Relaxed surfaces of Zr6C3H2In4 (P3m1)

Miller indices refer to the conventional cell with roughly a = 3.4 Å, c = 25.4 Å. A slab's termination, or an adsorbate's site, needn't be the most stable one. Unless it was free, the lattice is the bulk crystal's, which may come from another functional.

A (0001) slab (3 C, 2 H, 4 In and 6 Zr atoms), relaxed in r2SCAN with the first 10 atoms held:
15
Lattice="3.37 0 0 -1.685 2.9185 0 0 0 37.9512" pbc="T T F"
Zr 0 1.946 12.547
C 0 0 13.762
Zr 1.685 0.973 15.058
H 0 1.946 15.9
H 1.685 0.973 17.153
Zr 0 1.946 17.998
C 0 0 19.297
Zr 1.685 0.973 20.512
In 0 1.946 23.011
Zr 1.685 0.973 25.51
In 0 1.946 7.431
In 1.685 0.973 10.059
C 0 0 26.736
Zr 0 1.946 27.994
In 1.685 0.973 30.48

A (10-12) slab (12 C, 8 H, 16 In and 24 Zr atoms), relaxed in r2SCAN with the first 29 atoms held:
60
Lattice="3.37 0 0 0 26.1932 0 0 0 28.9867" pbc="T T F"
Zr 1.685 11.613 11.85
Zr 1.685 3.856 12.073
Zr 0 0.773 12.366
In 0 19.165 12.579
H 0 2.816 12.833
In 1.685 16.43 12.951
C 1.685 25.486 13.026
C 0 12.603 13.075
In 1.685 8.743 13.19
Zr 0 6.09 13.582
Zr 0 24.086 13.704
In 1.685 21.468 14.103
C 1.685 4.689 14.259
Zr 1.685 13.586 14.297
H 0 1.161 14.451
Zr 0 10.963 14.696
Zr 0 3.206 14.918
Zr 1.685 0.123 15.211
In 1.685 18.515 15.424
H 1.685 2.165 15.678
In 0 15.78 15.797
C 1.685 11.953 15.92
C 0 24.836 15.871
In 0 8.093 16.035
Zr 1.685 5.44 16.427
Zr 1.685 23.435 16.549
In 0 20.818 16.948
C 0 4.039 17.104
Zr 0 12.935 17.142
In 1.685 9.949 7.703
Zr 0 7.286 8.014
C 1.685 5.913 8.543
H 0 2.345 8.625
Zr 0 12.24 9.109
Zr 0 4.481 9.302
Zr 1.685 1.368 9.637
H 1.685 3.4 9.945
C 1.685 13.262 10.177
C 0 26.085 10.169
In 0 9.382 10.346
Zr 1.685 6.738 10.759
Zr 1.685 24.705 10.882
In 0 21.97 11.275
C 0 5.313 11.418
Zr 0 14.205 11.451
H 1.685 1.796 11.574
H 1.685 0.552 17.329
Zr 1.685 10.344 17.547
Zr 1.685 2.574 17.637
Zr 0 25.67 18.003
In 0 18.003 18.196
In 1.685 15.229 18.496
H 0 1.607 18.663
C 0 11.31 18.821
C 1.685 24.258 18.766
Zr 0 22.858 19.248
Zr 1.685 12.423 19.809
In 1.685 20.408 20.282
In 1.685 17.453 20.984
In 0 14.797 21.185

A (10-10) slab (12 C, 8 H, 16 In and 24 Zr atoms), relaxed in r2SCAN with the first 33 atoms held:
60
Lattice="3.37 0 0 0 25.5345 0 0 0 30.5652" pbc="T T F"
C 0 1.276 12.364
C 0 6.811 12.364
C 0 14.262 12.364
Zr 1.685 0.062 13.337
H 1.685 3.414 13.337
Zr 1.685 5.513 13.337
In 1.685 10.525 13.337
Zr 1.685 15.493 13.337
In 1.685 20.549 13.337
Zr 0 2.572 14.31
H 0 4.667 14.31
Zr 0 8.027 14.31
Zr 0 13.025 14.31
In 0 17.966 14.31
In 0 23.134 14.31
C 1.685 1.276 15.283
C 1.685 6.811 15.283
C 1.685 14.262 15.283
Zr 0 0.062 16.255
H 0 3.414 16.255
Zr 0 5.513 16.255
In 0 10.525 16.255
Zr 0 15.493 16.255
In 0 20.549 16.255
Zr 1.685 2.572 17.228
H 1.685 4.667 17.228
Zr 1.685 8.027 17.228
Zr 1.685 13.025 17.228
In 1.685 17.966 17.228
In 1.685 23.134 17.228
C 0 1.276 18.201
C 0 6.811 18.201
C 0 14.262 18.201
In 1.685 10.543 7.74
Zr 0 7.992 8.612
Zr 0 13.104 8.617
C 1.685 6.767 9.429
C 1.685 14.326 9.453
H 0 3.307 10.309
In 0 10.542 10.423
Zr 0 5.535 10.486
Zr 0 15.554 10.493
H 1.685 4.629 11.36
Zr 1.685 8.053 11.413
Zr 1.685 13.028 11.413
In 1.685 18.131 11.431
Zr 1.685 2.586 11.518
Zr 1.685 5.488 19.046
Zr 1.685 15.511 19.022
In 1.685 20.409 19.076
Zr 1.685 25.525 19.123
H 1.685 3.438 19.213
In 0 23.021 19.991
Zr 0 2.508 20.1
H 0 4.756 20.26
In 0 17.642 20.591
C 1.685 1.265 21.128
Zr 0 25.505 21.843
In 0 20.354 21.946
In 1.685 22.903 22.709

A (0001) slab (3 C, 2 H, 4 In and 6 Zr atoms), relaxed in r2SCAN with the first 10 atoms held:
15
Lattice="3.37 0 0 -1.685 2.9185 0 0 0 37.9497" pbc="T T F"
Zr 1.685 0.973 12.473
H 0 1.946 13.315
H 1.685 0.973 14.568
Zr 0 1.946 15.413
C 0 0 16.712
Zr 1.685 0.973 17.927
In 0 1.946 20.426
Zr 1.685 0.973 22.926
C 0 0 24.163
Zr 0 1.946 25.393
In 1.685 0.973 7.479
Zr 0 1.946 9.955
C 0 0 11.191
In 1.685 0.973 27.885
In 0 1.946 30.531

A (10-11) slab (12 C, 8 H, 16 In and 24 Zr atoms), relaxed in r2SCAN with the first 28 atoms held:
60
Lattice="3.37 0 0 1.685 25.7008 0 0 0 28.9967" pbc="T T F"
C 3.37 6.104 11.911
Zr 3.37 24.989 12.111
In 1.685 17.297 12.211
H 1.685 2.619 12.492
Zr 1.685 4.704 12.73
C 3.37 13.507 12.757
In 1.685 22.432 12.798
In 1.685 9.684 13.299
Zr 3.37 1.672 13.363
H 3.37 3.754 13.601
Zr 1.685 14.619 13.863
Zr 3.37 7.091 13.982
C 1.685 0.274 14.182
In 1.685 19.643 14.437
Zr 3.37 12.057 14.55
C 1.685 5.773 14.81
Zr 1.685 24.657 15.011
In 3.37 16.966 15.111
H 3.37 2.288 15.391
Zr 3.37 4.372 15.63
C 1.685 13.176 15.657
In 3.37 22.1 15.697
In 3.37 9.353 16.199
Zr 1.685 1.34 16.262
H 1.685 3.422 16.5
Zr 3.37 14.288 16.763
Zr 1.685 6.759 16.882
C 1.685 25.643 17.082
In 1.685 10.286 7.711
Zr 3.37 7.674 8.308
Zr 3.37 12.71 8.871
C 1.685 6.371 8.989
H 3.37 2.847 9.471
C 1.685 13.828 9.832
Zr 3.37 5.035 9.905
In 3.37 10.008 10.398
Zr 1.685 1.992 10.589
H 1.685 4.04 10.669
Zr 3.37 14.925 10.987
Zr 1.685 7.437 11.101
C 3.37 0.582 11.258
In 3.37 19.99 11.367
Zr 1.685 12.364 11.676
Zr 1.685 11.742 17.426
In 3.37 19.289 17.531
C 3.37 5.457 17.733
Zr 3.37 24.29 17.882
In 1.685 16.647 18.041
H 1.685 2.004 18.315
Zr 1.685 4.05 18.403
C 3.37 12.821 18.594
In 1.685 21.723 18.672
Zr 3.37 1.003 19.089
H 3.37 3.19 19.525
Zr 1.685 13.978 19.509
C 3.37 25.386 19.998
Zr 1.685 24.066 20.636
In 3.37 16.32 20.807
In 1.685 18.909 21.346
In 3.37 21.536 21.466

A (10-13) slab (12 C, 8 H, 16 In and 24 Zr atoms, net moment 0.5 μB), relaxed in r2SCAN with the first 28 atoms held:
60
Lattice="3.37 0 0 1.685 26.9939 0 0 0 27.6453" pbc="T T F"
Zr 3.37 5.068 11.4
C 3.37 11.598 11.582
H 3.37 0.075 11.745
In 3.37 18.176 11.781
C 1.685 3.603 11.926
In 1.685 15.417 11.863
Zr 3.37 2.059 12.425
Zr 3.37 25.956 12.392
Zr 1.685 12.446 12.902
C 1.685 24.415 12.892
Zr 3.37 9.796 13.021
H 1.685 0.944 13.071
Zr 3.37 22.95 13.418
In 1.685 20.305 13.54
In 3.37 6.801 14.051
Zr 1.685 4.122 14.161
C 1.685 10.652 14.343
In 1.685 17.229 14.542
H 3.37 26.122 14.505
In 3.37 14.47 14.624
C 3.37 2.657 14.687
Zr 1.685 1.113 15.186
Zr 1.685 25.009 15.152
Zr 3.37 11.5 15.662
C 3.37 23.468 15.652
H 0 -0.002 15.832
Zr 1.685 8.85 15.782
Zr 1.685 22.004 16.179
Zr 3.37 11.573 7.71
In 3.37 8.552 8.499
Zr 1.685 5.908 8.737
H 1.685 0.921 8.844
C 1.685 12.539 8.757
C 3.37 4.488 9.114
Zr 1.685 2.984 9.731
Zr 1.685 26.842 9.752
Zr 3.37 13.34 10.125
C 3.37 25.314 10.117
H 3.37 1.837 10.262
Zr 1.685 10.702 10.272
Zr 1.685 23.866 10.678
In 3.37 21.101 10.781
In 1.685 7.756 11.233
In 3.37 19.312 16.625
In 1.685 5.848 16.719
Zr 3.37 3.146 16.913
C 3.37 9.768 17.155
In 3.37 16.364 17.243
In 1.685 13.627 17.264
H 1.685 25.226 17.293
C 1.685 1.707 17.466
Zr 3.37 0.195 17.828
Zr 3.37 24.102 17.848
Zr 1.685 10.723 18.265
C 1.685 22.64 18.485
H 3.37 26.126 18.743
Zr 3.37 21.234 18.902
In 1.685 18.7 19.676
In 3.37 12.952 19.908
In 1.685 15.646 19.94

A (01-11) slab (12 C, 8 H, 16 In and 24 Zr atoms, net moment 0.4 μB), relaxed in r2SCAN with the first 36 atoms held:
60
Lattice="3.37 0 0 -1.685 25.7008 0 0 0 30.682" pbc="T T F"
In 1.685 11.231 12.049
C 0 1.931 12.133
In 0 18.733 12.171
Zr 1.685 6.25 12.618
Zr 0 13.824 12.732
H 1.685 4.166 12.856
Zr 1.685 0.835 13.237
Zr 0 8.858 13.299
C 1.685 15.164 13.558
H 0 5.521 13.681
In 0 21.521 13.81
Zr 0 3.439 13.919
C 1.685 7.761 14.404
Zr 0 16.497 14.384
In 1.685 24.199 14.483
In 0 11.562 14.948
C 1.685 2.262 15.032
In 1.685 19.064 15.07
Zr 0 6.582 15.518
Zr 1.685 14.156 15.631
H 0 4.497 15.756
Zr 0 1.166 16.137
Zr 1.685 9.19 16.199
C 0 15.496 16.457
H 1.685 5.852 16.58
In 1.685 21.852 16.71
Zr 1.685 3.771 16.818
C 0 8.093 17.303
Zr 1.685 16.829 17.284
In 0 24.531 17.383
In 1.685 11.893 17.848
C 0 2.594 17.932
In 0 19.396 17.97
Zr 1.685 6.913 18.417
Zr 0 14.487 18.531
H 1.685 4.828 18.656
Zr 0 8.168 7.769
C 1.685 7.018 8.589
In 0 10.996 9.155
Zr 0 5.932 9.8
H 0 3.703 9.86
Zr 1.685 13.522 9.945
Zr 1.685 8.548 10.42
C 0 14.838 10.625
H 1.685 5.137 10.765
Zr 1.685 3.129 11.144
C 0 7.412 11.527
Zr 1.685 16.176 11.514
Zr 1.685 1.42 18.994
C 1.685 15.811 19.405
In 0 22.027 19.532
Zr 0 4.028 19.683
H 0 6.298 19.67
Zr 0 17.151 20.046
In 1.685 24.727 20.141
C 1.685 2.909 20.842
In 1.685 19.454 21.364
Zr 0 1.704 21.699
In 1.685 22.303 22.394
In 0 24.921 22.858
